Relaxed structures from a DFT study of AlH2 adsorbed on Al/Rh-terminated RhAl(110)

They can include metastable forms and reference structures, such as a clean host or a free molecule. Learned potentials proposed many of the starting structures, and made any amorphous part.

A slab (Al33H2Rh32), relaxed in rev-vdW-DF2 with the first 32 atoms held:
67
Lattice="10.3569 0 0 -3.4523 9.7646 0 0 0 22.5" pbc="T T F"
Rh 0.863 1.221 6
Al 3.452 1.221 6
Rh 6.042 1.221 6
Al 8.631 1.221 6
Al 0 3.662 6
Rh 2.589 3.662 6
Al 5.178 3.662 6
Rh 7.768 3.662 6
Rh -0.863 6.103 6
Al 1.726 6.103 6
Rh 4.315 6.103 6
Al 6.905 6.103 6
Al -1.726 8.544 6
Rh 0.863 8.544 6
Al 3.452 8.544 6
Rh 6.042 8.544 6
Al 0 0 8.114
Rh 2.589 0 8.114
Al 5.178 0 8.114
Rh 7.768 0 8.114
Rh -0.863 2.441 8.114
Al 1.726 2.441 8.114
Rh 4.315 2.441 8.114
Al 6.905 2.441 8.114
Al -1.726 4.882 8.114
Rh 0.863 4.882 8.114
Al 3.452 4.882 8.114
Rh 6.042 4.882 8.114
Rh -2.589 7.324 8.114
Al 0 7.324 8.114
Rh 2.589 7.324 8.114
Al 5.179 7.324 8.114
Rh 0.859 1.226 10.188
Al 3.449 1.22 10.238
Rh 6.051 1.212 10.181
Al -0.002 3.657 10.238
Rh 2.59 3.673 10.209
Al 5.184 3.658 10.241
Rh 7.779 3.655 10.181
Rh -0.868 6.102 10.18
Rh 4.306 6.098 10.209
Al 6.904 6.106 10.237
Al -1.73 8.547 10.245
Rh 0.862 8.549 10.18
Al 3.456 8.547 10.238
Rh 6.035 8.546 10.188
Al 8.634 1.218 10.253
Al 1.723 6.105 10.261
Rh 2.577 0.013 12.245
Rh 4.337 2.405 12.229
Rh 6.083 4.874 12.229
Rh 7.752 7.331 12.245
Rh -0.852 2.457 12.257
Rh 0.851 4.915 12.283
Rh 2.554 7.323 12.284
Rh 4.303 9.749 12.257
Al 10.352 0.004 12.427
Al 6.919 2.431 12.402
Al -0.031 7.346 12.416
Al 1.733 2.477 12.458
Al -1.7 4.904 12.472
Al 5.146 7.305 12.458
Al 1.715 9.733 12.472
Al 3.534 4.825 12.559
H 3.421 4.903 14.322
Al 1.97 5.928 14.326
H 1.629 6.182 15.856

A slab (Al33H2Rh32), relaxed in rev-vdW-DF2 with the first 32 atoms held:
67
Lattice="10.3569 0 0 -3.4523 9.7646 0 0 0 22.5" pbc="T T F"
Rh 0.863 1.221 6
Al 3.452 1.221 6
Rh 6.042 1.221 6
Al 8.631 1.221 6
Al 0 3.662 6
Rh 2.589 3.662 6
Al 5.178 3.662 6
Rh 7.768 3.662 6
Rh -0.863 6.103 6
Al 1.726 6.103 6
Rh 4.315 6.103 6
Al 6.905 6.103 6
Al -1.726 8.544 6
Rh 0.863 8.544 6
Al 3.452 8.544 6
Rh 6.042 8.544 6
Al 0 0 8.114
Rh 2.589 0 8.114
Al 5.178 0 8.114
Rh 7.768 0 8.114
Rh -0.863 2.441 8.114
Al 1.726 2.441 8.114
Rh 4.315 2.441 8.114
Al 6.905 2.441 8.114
Al -1.726 4.882 8.114
Rh 0.863 4.882 8.114
Al 3.452 4.882 8.114
Rh 6.042 4.882 8.114
Rh -2.589 7.324 8.114
Al 0 7.324 8.114
Rh 2.589 7.324 8.114
Al 5.179 7.324 8.114
Rh 0.849 1.224 10.189
Al 3.456 1.219 10.242
Rh 6.046 1.218 10.186
Al 8.623 1.209 10.246
Rh 7.776 3.65 10.189
Rh 2.555 3.688 10.211
Al 5.178 3.662 10.242
Rh -0.827 6.079 10.211
Rh 4.308 6.108 10.183
Al 6.902 6.106 10.242
Al -1.725 8.543 10.242
Rh 0.871 8.538 10.182
Rh 6.038 8.547 10.186
Al -0.005 3.654 10.263
Al 1.738 6.12 10.252
Al 3.457 8.55 10.259
Rh 4.333 2.444 12.242
Rh 6.021 4.888 12.243
Rh -2.591 7.341 12.242
Rh -0.851 9.747 12.243
Rh 7.785 0.024 12.267
Rh -0.842 2.471 12.327
Rh 2.591 7.326 12.262
Al 5.184 0.013 12.434
Al 1.778 2.382 12.368
Rh 0.879 4.904 12.437
Al 3.471 4.872 12.436
Al 8.559 4.912 12.371
Al -0.015 7.337 12.436
Al 5.19 7.333 12.434
Al 0.011 0.018 12.484
Al 6.918 2.457 12.483
H 1.092 5.204 14.043
Al -0.062 3.567 14.321
H -0.057 3.559 15.908

A slab (Al33H2Rh32), relaxed in rev-vdW-DF2 with the first 32 atoms held:
67
Lattice="10.3569 0 0 -3.4523 9.7646 0 0 0 22.5" pbc="T T F"
Rh 0.863 1.221 6
Al 3.452 1.221 6
Rh 6.042 1.221 6
Al 8.631 1.221 6
Al 0 3.662 6
Rh 2.589 3.662 6
Al 5.178 3.662 6
Rh 7.768 3.662 6
Rh -0.863 6.103 6
Al 1.726 6.103 6
Rh 4.315 6.103 6
Al 6.905 6.103 6
Al -1.726 8.544 6
Rh 0.863 8.544 6
Al 3.452 8.544 6
Rh 6.042 8.544 6
Al 0 0 8.114
Rh 2.589 0 8.114
Al 5.178 0 8.114
Rh 7.768 0 8.114
Rh -0.863 2.441 8.114
Al 1.726 2.441 8.114
Rh 4.315 2.441 8.114
Al 6.905 2.441 8.114
Al -1.726 4.882 8.114
Rh 0.863 4.882 8.114
Al 3.452 4.882 8.114
Rh 6.042 4.882 8.114
Rh -2.589 7.324 8.114
Al 0 7.324 8.114
Rh 2.589 7.324 8.114
Al 5.179 7.324 8.114
Rh 0.856 1.226 10.183
Al 3.451 1.221 10.242
Rh 6.045 1.217 10.186
Rh 2.553 3.686 10.211
Al 5.181 3.658 10.242
Rh 7.775 3.656 10.183
Rh -0.828 6.077 10.211
Rh 4.308 6.115 10.189
Al 6.905 6.102 10.242
Al -1.73 8.545 10.242
Rh 0.877 8.541 10.189
Rh 6.037 8.546 10.186
Al 3.46 8.556 10.246
Al 8.627 1.215 10.259
Al -0.012 3.645 10.253
Al 1.732 6.111 10.263
Rh 2.577 0.017 12.243
Rh 4.318 2.424 12.242
Rh 6.062 4.877 12.243
Rh 7.751 7.32 12.242
Rh 9.492 2.438 12.263
Rh 2.568 7.294 12.327
Rh 4.298 9.74 12.267
Al 1.741 2.427 12.436
Al 6.894 2.431 12.434
Rh 0.847 4.86 12.436
Al 3.525 4.853 12.369
Al 8.613 4.892 12.437
Al -0.052 7.382 12.369
Al 6.899 9.751 12.434
Al 5.165 7.307 12.483
Al 1.715 9.747 12.484
H 0.637 4.557 14.042
Al 1.79 6.195 14.321
H 1.792 6.197 15.907

A slab (Al33H2Rh32), relaxed in rev-vdW-DF2 with the first 32 atoms held:
67
Lattice="10.3569 0 0 -3.4523 9.7646 0 0 0 22.5" pbc="T T F"
Rh 0.863 1.221 6
Al 3.452 1.221 6
Rh 6.042 1.221 6
Al 8.631 1.221 6
Al 0 3.662 6
Rh 2.589 3.662 6
Al 5.178 3.662 6
Rh 7.768 3.662 6
Rh -0.863 6.103 6
Al 1.726 6.103 6
Rh 4.315 6.103 6
Al 6.905 6.103 6
Al -1.726 8.544 6
Rh 0.863 8.544 6
Al 3.452 8.544 6
Rh 6.042 8.544 6
Al 0 0 8.114
Rh 2.589 0 8.114
Al 5.178 0 8.114
Rh 7.768 0 8.114
Rh -0.863 2.441 8.114
Al 1.726 2.441 8.114
Rh 4.315 2.441 8.114
Al 6.905 2.441 8.114
Al -1.726 4.882 8.114
Rh 0.863 4.882 8.114
Al 3.452 4.882 8.114
Rh 6.042 4.882 8.114
Rh -2.589 7.324 8.114
Al 0 7.324 8.114
Rh 2.589 7.324 8.114
Al 5.179 7.324 8.114
Rh 0.856 1.226 10.182
Al 3.452 1.221 10.242
Rh 6.045 1.218 10.186
Rh 2.553 3.686 10.211
Al 5.181 3.658 10.242
Rh 7.775 3.657 10.183
Rh -0.828 6.077 10.212
Rh 4.308 6.115 10.189
Al 6.905 6.102 10.243
Al -1.73 8.545 10.242
Rh 0.877 8.541 10.189
Rh 6.037 8.547 10.186
Al 3.461 8.556 10.246
Al 8.627 1.215 10.259
Al -0.012 3.645 10.252
Al 1.732 6.111 10.263
Rh 2.577 0.017 12.244
Rh 4.318 2.424 12.242
Rh 6.061 4.877 12.244
Rh 7.75 7.321 12.242
Rh 9.492 2.439 12.262
Rh 2.567 7.293 12.326
Rh 4.298 9.74 12.268
Al 1.741 2.427 12.436
Al 6.894 2.431 12.434
Rh 0.846 4.861 12.437
Al 3.524 4.853 12.37
Al 8.611 4.893 12.436
Al -0.052 7.382 12.368
Al 6.899 9.752 12.434
Al 5.165 7.308 12.484
Al 1.715 9.747 12.484
H 0.633 4.559 14.043
Al 1.789 6.194 14.321
H 1.785 6.203 15.907
